Relaxed structures from a DFT study of an N dangling bond (backed by two Si) near the interface of Si3N4 on Si(001)

They can include metastable forms and reference structures, such as a clean host or a free molecule. Learned potentials proposed many of the starting structures, and made any amorphous part.

A reaction's end (H19N72Si163, charge +1), relaxed in HSE06:
254
Lattice="11.5491 0 0 0 11.5491 0 0.5542 0.4135 28.1478" pbc="T T T"
Si 6.566 8.929 0.034
H 8.05 1.73 0.084
N 11.356 4.988 0.088
N 6.56 10.625 0.121
H 0.044 5.954 0.272
N 4.025 3.926 0.464
N 4.151 0.211 0.571
Si 9.787 0.394 0.875
Si 9.889 4.52 0.989
Si 9.73 8.452 0.96
Si 2.467 3.456 1.146
Si 5.623 3.785 1.195
Si 2.543 11.512 1.241
Si 2.82 7.716 1.336
Si 5.631 11.395 1.415
Si 5.215 7.818 1.548
Si 9.961 2.353 2.248
Si 2.126 5.654 2.341
Si 9.772 6.367 2.372
Si 5.906 5.794 2.498
Si 9.636 10.153 2.509
Si 5.985 1.909 2.569
Si 2.174 9.63 2.581
Si 2.266 1.798 2.704
Si 5.714 9.661 2.93
Si 8.02 2.15 3.739
Si 0.188 6.043 3.699
Si 0.207 2.135 3.803
Si 7.88 6.045 3.777
Si 0.116 9.873 3.781
Si 3.976 5.753 3.874
Si 7.814 9.844 3.966
Si 4.144 1.921 4.058
Si 3.842 9.726 4.228
Si 0.18 4.103 5.115
Si 7.93 4.075 5.123
Si 0.168 7.911 5.145
Si 0.164 0.213 5.207
Si 7.89 0.262 5.238
Si 7.854 7.878 5.248
Si 4.049 3.92 5.302
Si 3.954 7.683 5.31
Si 4.006 0.115 5.498
Si 9.828 4.052 6.523
Si 9.807 0.173 6.61
Si 2.063 4.024 6.564
Si 6.019 4.025 6.564
Si 2.026 7.835 6.61
Si 5.928 7.831 6.601
Si 9.811 7.852 6.558
Si 2.015 0.196 6.695
Si 6.009 0.18 6.694
Si 9.811 2.146 7.923
Si 9.811 5.943 7.941
Si 2.038 2.149 7.99
Si 5.976 2.143 7.986
Si 2.053 5.924 7.961
Si 5.967 5.926 7.962
Si 5.97 9.747 7.978
Si 2.068 9.757 7.974
Si 9.804 9.761 7.957
Si 7.908 2.147 9.322
Si 4.007 2.151 9.299
Si 7.886 5.944 9.316
Si 11.711 5.928 9.34
Si 4.007 5.952 9.287
Si 7.882 9.732 9.344
Si 4.017 9.768 9.308
Si 11.686 2.147 9.353
Si 11.717 9.739 9.353
Si 4.015 0.181 10.596
Si 7.889 0.179 10.604
Si 11.715 0.17 10.627
Si 3.998 4.068 10.684
Si 7.88 4.063 10.719
Si 11.714 4.058 10.745
Si 4.013 7.841 10.701
Si 7.87 7.814 10.744
Si 11.725 7.813 10.75
Si 5.948 0.219 11.923
Si 2.102 0.201 11.958
Si 5.913 4.083 12.046
Si 9.797 11.668 11.967
Si 2.11 4.078 12.098
Si 9.796 4.071 12.094
Si 2.118 7.828 12.124
Si 5.916 7.825 12.104
Si 9.794 7.781 12.111
Si 5.881 2.123 13.313
Si 9.806 2.057 13.266
Si 2.072 9.853 13.331
Si 5.976 9.868 13.279
Si 2.145 2.1 13.352
Si 9.794 9.757 13.356
Si 2.139 5.929 13.603
Si 5.881 5.91 13.563
Si 9.801 5.917 13.597
Si 7.854 2.02 14.528
Si 11.727 2.023 14.592
Si 4.045 10.02 14.571
Si 7.861 9.739 14.681
Si 11.706 9.778 14.714
Si 4.025 2.189 14.788
Si 7.811 5.846 14.924
Si 11.761 5.926 14.989
Si 4.024 5.921 15.115
Si 7.85 11.723 15.925
Si 4.118 8.218 15.972
Si 11.644 11.726 16.018
Si 4.015 0.278 16.126
Si 7.867 3.739 16.078
Si 11.72 3.791 16.096
Si 7.772 7.87 16.15
Si 11.84 7.981 16.248
Si 3.997 3.801 16.567
H 9.618 9.809 17.131
Si 9.688 0.681 17.279
Si 9.8 3.151 17.28
Si 9.743 8.317 17.306
Si 2.357 8.684 17.395
Si 6.03 11.703 17.389
Si 1.993 11.789 17.397
Si 5.904 8.534 17.463
Si 6.172 3.214 17.644
Si 1.812 3.309 17.729
N 6.081 10.134 18.174
N 2.111 10.249 18.256
N 1.632 1.643 18.476
N 6.279 1.553 18.459
N 2.771 7.439 18.55
N 5.651 7.382 18.74
H 6.374 6.672 18.799
N 9.811 3.995 18.87
N 6.654 4.334 18.943
N 1.344 4.526 18.939
H 11.585 7.195 18.892
H 6.82 10.096 18.884
N 4.023 5.103 19.437
Si 4.178 6.837 19.407
N 11.141 9.888 19.44
Si 9.942 11.155 19.392
Si 1.358 7.338 19.536
Si 9.833 8.717 19.615
Si 8.233 4.07 19.664
Si 11.338 4.248 19.751
Si 1.253 10.152 19.786
Si 0.793 1.369 20.038
N 8.766 10.08 20.125
N 10.684 0.87 20.217
Si 6.422 1.701 20.213
Si 5.377 4.308 20.186
Si 2.476 4.899 20.259
H 10.065 1.653 20.384
N 7.83 2.63 20.613
N 1.638 8.735 20.551
N 5.111 2.713 20.704
N 0.512 2.926 20.651
N 1.747 6.336 20.816
N 1.605 11.54 20.802
H 4.006 10.231 20.892
N 9.31 7.771 20.997
N 8.399 5.056 21.08
H 6.142 8.678 21.053
N 4.16 7.172 21.186
N 10.955 5.065 21.265
N 6.006 0.581 21.515
Si 2.583 7.722 21.524
H 6.522 5.797 21.599
Si 8.364 9.228 21.596
N 5.788 5.105 21.666
Si 9.603 6.154 21.677
N 6.639 9.241 21.74
N 3.096 4.381 21.812
N 4.004 10.411 21.896
Si 11.254 3.487 22.033
Si 8.309 3.597 21.985
Si 4.891 1.805 22.154
Si 4.288 5.703 22.206
Si 2.662 11.483 22.221
Si 5.715 10.591 22.289
N 3.18 1.583 22.367
N 9.789 2.778 22.376
H 11.601 8.728 22.445
Si 2.508 3.114 22.827
H 11.024 11.581 22.804
N 11.315 7.969 23.05
N 2.42 8.082 23.112
N 0.826 3.046 23.21
N 8.974 9.551 23.238
N 9.287 6.425 23.416
N 8.004 3.811 23.702
N 5.441 2.041 23.822
Si 9.824 8.091 23.817
N 2.099 10.848 23.799
N 10.893 11.542 23.814
N 8.23 0.952 23.879
Si 9.118 2.422 23.896
N 4.222 5.939 23.921
Si 1.114 7.436 23.93
N 6.066 10.832 24.008
N 1.366 5.796 24.096
H 4.435 7.933 24.236
Si 9.238 11.087 24.176
Si 2.672 9.259 24.303
Si 6.589 0.892 24.436
N 3.074 3.527 24.379
H 0.6 5.277 24.509
Si 8.394 5.331 24.465
Si 2.826 5.203 24.746
N 4.305 8.831 24.69
Si 11.996 2.746 24.83
Si 0.805 11.545 24.764
N 7.041 6.287 24.893
Si 5.491 5.634 25.022
N 10.286 2.521 25.071
Si 4.454 2.791 25.066
N 1.412 8.445 25.319
Si 5.566 9.772 25.276
N 1.294 1.486 25.535
N 10.105 8.405 25.547
N 5.234 4.129 25.804
N 11.957 4.089 25.889
N 8.827 10.844 25.874
N 9.107 4.881 26.008
N 11.886 10.72 26.137
N 6.579 1.03 26.198
Si 10.321 3.744 26.232
Si 11.668 9.041 26.245
N 3.923 1.723 26.315
N 6.996 8.84 26.277
Si 6.777 7.074 26.44
Si 8.829 9.218 26.352
N 2.808 5.339 26.493
N 4.774 10.571 26.526
N 5.203 6.509 26.577
Si 2.303 1.715 26.94
Si 5.027 0.626 27.003
H 4.066 10.023 26.995
Si 7.963 11.885 27.004
Si 4.427 5.068 27.077
H 6.896 3.475 27.242
Si 1.411 4.566 27.16
H 10.281 3.266 27.619
Si 8.549 5.078 27.661
N 7.823 6.611 27.677
Si 12.017 11.056 27.808
N 9.053 1.285 27.914
N 2.054 3.175 27.936
N 7.313 3.944 28.043
H 8.444 7.333 28.024
N 11.61 9.255 28.018
N 2.03 11.88 27.998
H 2.999 8.318 28.054
N 8.855 9.011 28.061
